Sc2RuCd2 (I4/mmm)

Sc2RuCd2 was derived from Sc2RuZn2 (I4/mmm; itself a constructed crystal) by replacing Zn by Cd.

We optimised the atoms and lattice with plane-wave r2SCAN in our DFT code, keeping the symmetry. For comparison we relaxed it with the hybrid HSE06 (our DFT code), PBEsol (our DFT code) and the machine-learned potential PET-OMat-S.

Computing times, on virtual CPUs of a shared AMD EPYC server
Method | k-points | One run
r2SCAN (our DFT code) | 12×12×12 | 67 s on 1 CPU
PBEsol (our DFT code) | 12×12×12 | 48 s on 1 CPU
r2SCAN+SOC (our DFT code) | 12×12×12 | 92 s on 2 CPUs
TM (VASP) | 12×12×12 | not given
HSE06 (our DFT code) | 10×10×10 | 33 s on 12 CPUs
PET-OMat-S | n/a | under 1 s on 1 CPU
PBEsol+DMFT (w2dynamics) | 10×10×10 | not given
One run is the wall time to compute the 5-atom cell from scratch, at fixed geometry with those k-points, plus any analysis of its bands, orbitals and charges, which differs between methods. DMFT's k-points and times are for primitive cells, which can have fewer atoms, and one run covers its bands and all the iterations of its loop.

HSE06 tends to make a metal's bands too wide and its moments too large, so a GGA is often nearer to measurement. The density of states is a broadened average over interpolated bands, and can be 20% or more from the value at the Fermi level itself.

The crystal is tetragonal (I4/mmm). Its primitive cell in POSCAR format:
Sc2RuCd2
1.0
0 -3.2704 0
-3.2704 0 0
1.6352 -1.6352 -9.106
Sc Cd Ru
2 2 1
Direct
0.4167 0.5833 0.1665
0.5833 0.4167 0.8335
0.199 0.801 0.6019
0.801 0.199 0.3981
0 0 0

Formation energy (eV/atom): r2SCAN gives −0.465, HSE06 gives −0.532, PBEsol gives −0.423, PET-OMat-S gives −0.417
Volume per atom (Å³): r2SCAN gives 19.48, HSE06 gives 19.93, PBEsol gives 19.01, PET-OMat-S gives 20.17
Bulk modulus (GPa): PBEsol gives 89, PET-OMat-S gives 70
Density of states at E_F (states/eV per atom): r2SCAN gives 0.37, HSE06 gives 0.32, PBEsol gives 0.43
Shear modulus (GPa): PBEsol gives 40, PET-OMat-S gives 38
Debye temperature from elasticity (K): PBEsol gives 292, PET-OMat-S gives 286
Highest phonon at Γ (cm⁻¹): r2SCAN gives 298, HSE06 gives 299, PBEsol gives 290, PET-OMat-S gives 290

It has no band gap in r2SCAN. It has none in HSE06 either. Dynamical mean-field theory (PBEsol+DMFT in w2dynamics; U = 4.7 eV and J = 0.62 eV on Ru d) describes the paramagnet at 600 K. Such results depend on U and J. The paramagnet is a Fermi liquid. It has a mass enhancement of 1.0 and no large unscreened d moment.

At 0 K, r2SCAN finds no imaginary vibration at the zone centre.